Relaxed structures from a DFT study of C on Si's site at the 30° Shockley partial in Si (Fd-3m)

They can include metastable forms and reference structures, such as a clean host or a free molecule. Learned potentials proposed many of the starting structures, and made any amorphous part.

The defect in the dipole's cell (CSi575, charge -2), relaxed in r2SCAN:
576
Lattice="20.5541 -18.8822 0.9265 19.5229 18.8822 -0.7957 0 0 15.3992" pbc="T T T"
Si 11.987 9.034 -0.32
Si 27.569 9.818 -0.269
Si 16.494 5.892 -0.158
Si 25.383 6.668 -0.19
Si 25.362 9.016 -0.192
Si 14.224 9.823 -0.211
Si 14.247 12.194 -0.191
Si 21.019 2.742 -0.054
Si 16.551 3.535 -0.088
Si 23.228 3.532 -0.084
Si 23.171 5.884 -0.137
Si 18.721 6.67 -0.132
Si 18.7 9.027 -0.146
Si 20.926 9.806 -0.141
Si 20.935 12.163 -0.109
Si 23.157 12.946 -0.134
Si 16.493 12.958 -0.12
Si 23.192 15.302 -0.063
Si 16.549 15.317 -0.045
Si 18.793 16.108 -0.017
Si 18.917 -0.398 0.084
Si 14.557 0.39 0.077
Si 21.12 0.389 0.062
Si 19.055 -2.751 0.188
Si 12.385 -0.413 0.151
Si 12.431 -2.781 0.276
Si 25.763 -2.736 0.255
Si 28.089 -6.652 0.404
Si 10.291 -6.035 0.439
Si 10.29 -3.726 0.443
Si 30.328 -3.43 0.44
Si 30.321 -5.824 0.503
Si 8.052 -6.732 0.558
Si 5.878 -2.78 0.676
Si 32.597 -2.715 0.833
Si 5.953 -0.398 0.855
Si 3.787 0.405 0.946
Si 39.543 -0.406 1.07
Si 37.35 0.397 1.121
Si 4.059 2.761 1.167
Si 6.331 3.528 1.25
Si 32.82 -0.381 1.288
Si 6.377 5.894 1.325
Si 33.105 3.601 1.425
Si 30.901 2.849 1.499
Si 33.126 5.941 1.467
Si 8.627 6.651 1.52
Si 28.724 6.658 1.557
Si 28.703 9.012 1.604
Si 10.872 9.847 1.578
Si 9.19 -0.625 1.726
Si 10.951 2.694 1.683
Si 26.606 3.541 1.726
Si 13.132 5.882 1.679
Si 26.514 5.889 1.715
Si 15.348 9.04 1.729
Si 24.253 9.795 1.743
Si 24.387 2.749 1.817
Si 13.176 3.519 1.764
Si 19.839 5.883 1.801
Si 15.362 6.675 1.753
Si 22.058 6.664 1.79
Si 22.035 9.017 1.78
Si 17.583 9.813 1.777
Si 24.254 12.145 1.773
Si 17.6 12.173 1.808
Si 19.832 12.953 1.826
Si 28.825 -0.377 1.932
Si 24.476 0.397 1.937
Si 17.679 2.746 1.859
Si 19.898 3.528 1.861
Si 19.881 15.311 1.901
Si 22.109 16.104 1.886
Si 15.603 -0.402 2.049
Si 22.272 -0.396 1.978
Si 11.251 0.368 2.048
Si 17.808 0.393 2.009
Si 17.912 -16.114 2.07
Si 20.153 -15.322 2.067
Si 20.186 -3.535 2.12
Si 15.734 -2.756 2.139
Si 22.403 -2.749 2.124
Si 20.231 -12.966 2.151
Si 15.815 -12.161 2.203
Si 22.464 -12.183 2.172
Si 15.823 -9.812 2.232
Si 22.486 -9.822 2.203
Si 18.04 -9.029 2.198
Si 18.022 -6.676 2.188
Si 24.711 -6.679 2.229
Si 13.576 -5.911 2.249
Si 20.239 -5.89 2.179
Si 13.536 -3.557 2.202
Si 26.901 -3.524 2.219
Si 30.888 0.618 2.233
Si 11.389 -9.071 2.344
Si 24.72 -9.042 2.251
Si 26.941 -5.886 2.303
Si 9.174 -2.886 2.335
Si 29.124 -2.701 2.299
Si 29.198 -9.848 2.403
Si 11.379 -6.731 2.374
Si 31.443 -6.652 2.461
Si 6.944 -5.963 2.502
Si 6.964 -3.623 2.552
Si 33.693 -5.9 2.66
Si 33.739 -3.537 2.74
Si 7.255 0.36 2.706
Si 36.006 -2.772 2.818
Si 2.711 -0.408 2.864
Si 0.518 0.397 2.916
Si 36.282 -0.418 3.042
Si 34.118 0.382 3.137
Si 7.475 2.703 3.159
Si 34.187 2.763 3.303
Si 32.027 6.712 3.413
Si 9.748 3.434 3.54
Si 29.799 3.694 3.452
Si 9.751 5.826 3.478
Si 29.792 6.003 3.515
Si 11.985 9.034 3.532
Si 11.986 6.653 3.578
Si 14.223 9.821 3.647
Si 27.594 9.782 3.564
Si 14.32 2.736 3.729
Si 27.658 2.77 3.682
Si 23.259 3.528 3.75
Si 16.49 5.889 3.694
Si 23.186 5.881 3.708
Si 18.718 6.668 3.72
Si 25.4 6.666 3.653
Si 18.701 9.025 3.705
Si 25.373 9.015 3.653
Si 20.928 9.806 3.71
Si 14.243 12.191 3.674
Si 20.941 12.164 3.74
Si 23.166 12.946 3.715
Si 16.487 12.958 3.738
Si 27.695 0.405 3.829
Si 21.043 2.745 3.787
Si 16.547 3.53 3.766
Si 16.54 15.317 3.819
Si 23.213 15.304 3.783
Si 18.781 16.106 3.842
Si 18.961 -0.394 3.925
Si 25.524 -0.396 3.906
Si 21.166 0.392 3.902
Si 21.252 -16.116 3.989
Si 16.869 -15.315 4.04
Si 23.502 -15.325 4.021
Si 19.066 -2.748 4.036
Si 14.448 0.386 3.957
Si 16.912 -12.959 4.11
Si 23.572 -12.966 4.1
Si 19.133 -12.175 4.088
Si 19.148 -9.818 4.12
Si 21.372 -9.035 4.126
Si 21.356 -6.678 4.112
Si 16.91 -5.893 4.115
Si 23.581 -5.897 4.139
Si 16.858 -3.54 4.062
Si 23.529 -3.541 4.071
Si 12.424 -2.778 4.133
Si 25.747 -2.742 4.108
Si 12.235 -0.431 4.055
Si 25.816 -12.19 4.167
Si 12.511 -9.838 4.241
Si 25.843 -9.822 4.189
Si 14.716 -9.032 4.167
Si 14.7 -6.683 4.163
Si 28.083 -9.037 4.302
Si 28.088 -6.658 4.253
Si 10.249 -5.92 4.295
Si 10.231 -3.558 4.307
Si 30.336 -3.45 4.285
Si 8.055 -6.747 4.4
Si 30.326 -5.837 4.351
Si 5.919 -2.802 4.521
Si 6.13 -0.437 4.645
Si 32.618 -2.728 4.658
Si 30.929 0.618 4.693
Si 3.92 0.387 4.751
Si 32.973 -0.399 5.032
Si 39.482 -0.407 4.962
Si 37.287 0.396 5.029
Si 4.068 2.753 5.006
Si 6.338 3.517 5.083
Si 33.125 3.616 5.245
Si 6.383 5.886 5.167
Si 30.925 2.872 5.334
Si 33.138 5.952 5.317
Si 8.63 6.648 5.366
Si 10.87 9.847 5.431
Si 10.923 2.678 5.548
Si 13.122 5.871 5.531
Si 28.702 6.706 5.485
Si 28.694 9.043 5.494
Si 13.159 3.503 5.617
Si 26.552 3.546 5.617
Si 19.847 5.882 5.649
Si 26.502 5.896 5.58
Si 15.356 6.667 5.605
Si 22.067 6.659 5.636
Si 15.346 9.032 5.582
Si 22.039 9.012 5.628
Si 17.583 9.808 5.627
Si 24.258 9.788 5.592
Si 24.253 12.137 5.626
Si 28.984 -0.349 5.684
Si 17.696 2.748 5.705
Si 24.354 2.747 5.695
Si 19.919 3.529 5.708
Si 17.603 12.168 5.657
Si 19.835 12.952 5.674
Si 19.888 15.31 5.746
Si 22.118 16.105 5.727
Si 17.833 0.395 5.83
Si 24.457 0.395 5.833
Si 20.172 -15.32 5.938
Si 15.637 -0.401 5.855
Si 22.258 -0.399 5.857
Si 17.944 -16.116 5.953
Si 20.232 -12.963 6.008
Si 15.825 -12.154 6.05
Si 22.463 -12.176 6.027
Si 18.021 -6.673 6.043
Si 20.238 -5.89 6.032
Si 20.183 -3.536 5.974
Si 15.741 -2.755 5.981
Si 22.399 -2.751 5.978
Si 11.098 0.347 5.997
Si 15.827 -9.806 6.083
Si 22.489 -9.816 6.055
Si 18.043 -9.026 6.05
Si 24.723 -9.034 6.103
Si 24.718 -6.67 6.079
Si 13.583 -5.911 6.092
Si 13.543 -3.558 6.05
Si 26.917 -3.507 6.065
Si 29.151 -2.681 6.132
Si 11.392 -9.072 6.171
Si 11.385 -6.735 6.175
Si 26.951 -5.875 6.151
Si 29.197 -9.851 6.252
Si 31.437 -6.652 6.319
Si 9.147 -2.877 6.312
Si 6.946 -5.984 6.355
Si 6.95 -3.64 6.429
Si 33.68 -5.886 6.52
Si 33.716 -3.516 6.607
Si 35.981 -2.76 6.678
Si 2.771 -0.407 6.663
Si 0.575 0.397 6.728
Si 7.094 0.39 6.658
Si 36.131 -0.396 6.94
Si 9.147 -0.623 6.967
Si 7.446 2.722 7.027
Si 33.92 0.427 7.056
Si 34.147 2.787 7.159
Si 9.744 5.832 7.332
Si 32.032 6.717 7.267
Si 9.733 3.444 7.395
Si 29.851 3.555 7.377
Si 29.833 5.906 7.375
Si 11.982 6.654 7.429
Si 11.985 9.035 7.381
Si 27.582 9.79 7.441
Si 27.667 2.771 7.542
Si 16.496 5.891 7.542
Si 25.39 6.664 7.515
Si 25.367 9.011 7.51
Si 14.223 9.824 7.496
Si 14.245 12.196 7.523
Si 27.869 0.428 7.642
Si 14.332 2.736 7.572
Si 16.554 3.534 7.609
Si 23.256 3.529 7.629
Si 23.178 5.88 7.566
Si 18.723 6.669 7.567
Si 18.703 9.026 7.554
Si 20.929 9.805 7.557
Si 20.937 12.162 7.59
Si 23.159 12.943 7.564
Si 16.491 12.96 7.582
Si 23.193 15.3 7.636
Si 25.65 -0.389 7.733
Si 21.039 2.743 7.651
Si 16.545 15.32 7.661
Si 18.791 16.109 7.685
Si 12.385 -0.415 7.85
Si 18.923 -0.396 7.785
Si 14.556 0.389 7.776
Si 21.13 0.389 7.763
Si 21.268 -16.116 7.85
Si 16.849 -15.317 7.897
Si 23.515 -15.327 7.871
Si 23.577 -12.967 7.947
Si 19.128 -12.175 7.942
Si 16.851 -3.538 7.915
Si 23.538 -3.532 7.919
Si 19.059 -2.749 7.889
Si 16.904 -12.959 7.965
Si 25.822 -12.196 8.013
Si 19.149 -9.817 7.971
Si 25.845 -9.825 8.038
Si 14.712 -9.034 8.018
Si 21.373 -9.033 7.978
Si 14.69 -6.684 8.016
Si 21.361 -6.675 7.962
Si 16.902 -5.892 7.967
Si 23.587 -5.891 7.989
Si 12.431 -2.783 7.976
Si 25.763 -2.739 7.955
Si 12.498 -9.82 8.094
Si 28.085 -6.656 8.105
Si 10.293 -6.04 8.138
Si 10.29 -3.73 8.142
Si 30.317 -3.433 8.142
Si 28.083 -9.037 8.152
Si 30.317 -5.826 8.206
Si 8.059 -6.753 8.261
Si 5.88 -2.784 8.373
Si 32.58 -2.69 8.532
Si 5.954 -0.401 8.553
Si 3.788 0.405 8.645
Si 39.536 -0.404 8.772
Si 37.34 0.4 8.826
Si 4.06 2.761 8.868
Si 32.794 -0.348 9.013
Si 6.331 3.528 8.95
Si 6.378 5.894 9.026
Si 33.109 3.614 9.126
Si 33.13 5.951 9.179
Si 8.627 6.653 9.22
Si 28.725 6.657 9.332
Si 28.706 9.011 9.346
Si 10.872 9.851 9.28
Si 9.191 -0.626 9.424
Si 10.951 2.693 9.38
Si 30.9 2.92 9.392
Si 13.132 5.881 9.377
Si 26.513 5.891 9.432
Si 15.35 9.037 9.43
Si 24.254 9.794 9.443
Si 13.176 3.518 9.461
Si 26.607 3.545 9.501
Si 19.841 5.882 9.501
Si 15.363 6.674 9.451
Si 22.06 6.663 9.49
Si 22.036 9.016 9.479
Si 17.584 9.813 9.475
Si 24.255 12.144 9.472
Si 17.601 12.173 9.507
Si 19.832 12.954 9.524
Si 24.491 0.395 9.642
Si 17.681 2.745 9.557
Si 24.392 2.748 9.56
Si 19.9 3.528 9.559
Si 19.882 15.311 9.6
Si 22.11 16.104 9.585
Si 15.603 -0.402 9.747
Si 22.282 -0.396 9.679
Si 28.848 -0.353 9.67
Si 11.251 0.367 9.746
Si 17.808 0.393 9.706
Si 17.915 -16.114 9.815
Si 20.156 -15.323 9.792
Si 20.188 -3.534 9.822
Si 15.734 -2.756 9.839
Si 22.406 -2.748 9.826
Si 20.231 -12.966 9.858
Si 15.818 -12.156 9.906
Si 22.464 -12.182 9.875
Si 15.825 -9.808 9.933
Si 22.487 -9.821 9.906
Si 18.042 -9.027 9.899
Si 18.023 -6.674 9.889
Si 24.712 -6.675 9.93
Si 20.241 -5.889 9.88
Si 13.536 -3.557 9.902
Si 26.903 -3.516 9.921
Si 11.39 -9.07 10.048
Si 24.721 -9.039 9.953
Si 13.577 -5.911 9.951
Si 26.943 -5.88 10.004
Si 9.175 -2.887 10.033
Si 29.125 -2.686 10.002
Si 30.888 0.683 10.032
Si 29.198 -9.846 10.104
Si 11.379 -6.73 10.075
Si 31.442 -6.647 10.164
Si 6.947 -5.966 10.198
Si 6.966 -3.625 10.249
Si 33.685 -5.874 10.366
Si 33.717 -3.499 10.45
Si 7.257 0.36 10.403
Si 35.996 -2.762 10.52
Si 2.713 -0.409 10.562
Si 0.521 0.398 10.614
Si 36.272 -0.409 10.75
Si 34.108 0.399 10.85
Si 7.478 2.703 10.857
Si 34.095 2.771 11.052
Si 32.024 6.723 11.123
Si 9.751 3.434 11.239
Si 9.752 5.826 11.177
Si 11.986 9.035 11.23
Si 29.818 5.954 11.288
Si 11.987 6.654 11.277
Si 14.223 9.824 11.343
Si 27.585 9.801 11.279
Si 14.318 2.736 11.427
Si 27.728 2.774 11.444
Si 16.489 5.887 11.392
Si 23.181 5.883 11.412
Si 18.717 6.668 11.418
Si 25.394 6.671 11.362
Si 18.701 9.026 11.402
Si 25.369 9.021 11.357
Si 20.926 9.807 11.407
Si 14.243 12.196 11.368
Si 20.942 12.165 11.438
Si 23.166 12.947 11.413
Si 16.487 12.961 11.435
Si 21.029 2.744 11.491
Si 16.544 3.529 11.462
Si 23.24 3.53 11.464
Si 29.943 3.623 11.471
Si 16.538 15.32 11.515
Si 23.214 15.305 11.481
Si 18.781 16.107 11.539
Si 18.958 -0.395 11.622
Si 25.529 -0.394 11.617
Si 21.162 0.391 11.599
Si 27.7 0.412 11.559
Si 21.264 -16.116 11.7
Si 23.51 -15.324 11.726
Si 19.064 -2.75 11.736
Si 14.447 0.386 11.656
Si 16.81 -15.317 11.773
Si 16.902 -12.966 11.817
Si 23.575 -12.964 11.802
Si 19.126 -12.179 11.792
Si 19.143 -9.822 11.822
Si 21.369 -9.036 11.828
Si 21.355 -6.679 11.814
Si 16.909 -5.895 11.815
Si 23.582 -5.895 11.841
Si 16.857 -3.542 11.763
Si 23.532 -3.539 11.773
Si 12.424 -2.776 11.832
Si 25.752 -2.737 11.813
Si 12.235 -0.43 11.755
Si 25.819 -12.187 11.868
Si 12.51 -9.83 11.945
Si 25.846 -9.818 11.89
Si 14.715 -9.033 11.868
Si 14.7 -6.684 11.864
Si 28.084 -9.032 12.003
Si 28.09 -6.651 11.954
Si 10.248 -5.916 11.995
Si 10.231 -3.555 12.007
Si 30.329 -3.438 11.985
Si 8.05 -6.734 12.106
Si 30.325 -5.828 12.054
Si 5.919 -2.799 12.217
Si 6.132 -0.435 12.342
Si 32.581 -2.658 12.362
Si 3.923 0.388 12.449
Si 30.929 0.947 12.524
Si 39.487 -0.406 12.66
Si 37.295 0.4 12.726
Si 4.079 2.753 12.707
Si 32.911 -0.299 12.751
Si 6.345 3.517 12.783
Si 6.387 5.887 12.866
C 30.933 2.884 13.005
Si 32.801 3.514 12.961
Si 33.074 5.875 13.019
Si 8.632 6.65 13.065
Si 10.872 9.849 13.129
Si 10.924 2.679 13.247
Si 13.123 5.871 13.23
Si 28.701 6.724 13.198
Si 28.69 9.059 13.202
Si 13.16 3.503 13.316
Si 26.54 3.543 13.322
Si 19.841 5.884 13.348
Si 26.504 5.896 13.282
Si 15.356 6.667 13.302
Si 22.058 6.664 13.335
Si 15.347 9.031 13.277
Si 22.034 9.016 13.327
Si 17.583 9.809 13.324
Si 24.251 9.794 13.292
Si 24.25 12.143 13.326
Si 29.024 -0.258 13.411
Si 17.684 2.747 13.403
Si 24.342 2.746 13.399
Si 19.902 3.53 13.406
Si 17.604 12.168 13.353
Si 19.836 12.952 13.371
Si 19.889 15.31 13.443
Si 22.12 16.105 13.425
Si 17.831 0.395 13.528
Si 24.437 0.394 13.531
Si 20.167 -15.317 13.637
Si 15.635 -0.401 13.554
Si 22.244 -0.403 13.555
Si 17.933 -16.112 13.653
Si 20.234 -12.96 13.707
Si 22.466 -12.172 13.726
Si 18.01 -6.691 13.742
Si 20.229 -5.901 13.732
Si 20.177 -3.544 13.674
Si 15.74 -2.755 13.68
Si 22.393 -2.756 13.678
Si 11.099 0.348 13.697
Si 15.778 -12.209 13.75
Si 15.799 -9.845 13.782
Si 22.493 -9.81 13.755
Si 18.021 -9.05 13.75
Si 24.729 -9.023 13.803
Si 24.729 -6.655 13.78
Si 13.582 -5.91 13.792
Si 13.542 -3.557 13.75
Si 26.943 -3.47 13.767
Si 29.187 -2.619 13.833
Si 11.389 -9.065 13.873
Si 11.384 -6.729 13.876
Si 26.965 -5.848 13.851
Si 29.2 -9.849 13.951
Si 31.439 -6.649 14.015
Si 9.147 -2.874 14.012
Si 6.939 -5.968 14.054
Si 6.947 -3.629 14.129
Si 33.68 -5.873 14.207
Si 33.71 -3.496 14.287
Si 35.981 -2.758 14.373
Si 2.775 -0.407 14.36
Si 0.581 0.397 14.425
Si 7.093 0.39 14.358
Si 36.147 -0.397 14.634
Si 9.147 -0.621 14.669
Si 7.449 2.722 14.728
Si 30.01 3.437 14.744
Si 33.94 0.423 14.756
Si 34.057 2.786 14.818
Si 9.745 5.832 15.031
Si 29.862 5.822 15.014
Si 32.023 6.716 14.958
Si 9.735 3.444 15.096
Si 11.984 6.654 15.128
Si 27.757 2.771 15.173
Si 27.829 0.429 15.334
Si 14.331 2.736 15.274
Si 25.622 -0.389 15.43
Si 21.277 -16.116 15.54
Si 16.788 -15.318 15.563
Si 23.521 -15.326 15.566
Si 23.581 -12.966 15.644
Si 19.12 -12.18 15.637
Si 16.848 -3.541 15.614
Si 23.538 -3.533 15.617
Si 16.894 -12.966 15.659
Si 25.825 -12.194 15.711
Si 19.143 -9.823 15.669
Si 25.848 -9.823 15.736
Si 14.707 -9.04 15.717
Si 21.369 -9.036 15.675
Si 14.688 -6.689 15.714
Si 21.359 -6.678 15.661
Si 16.899 -5.896 15.666
Si 23.586 -5.891 15.688
Si 12.494 -9.821 15.792
Si 28.085 -9.034 15.849
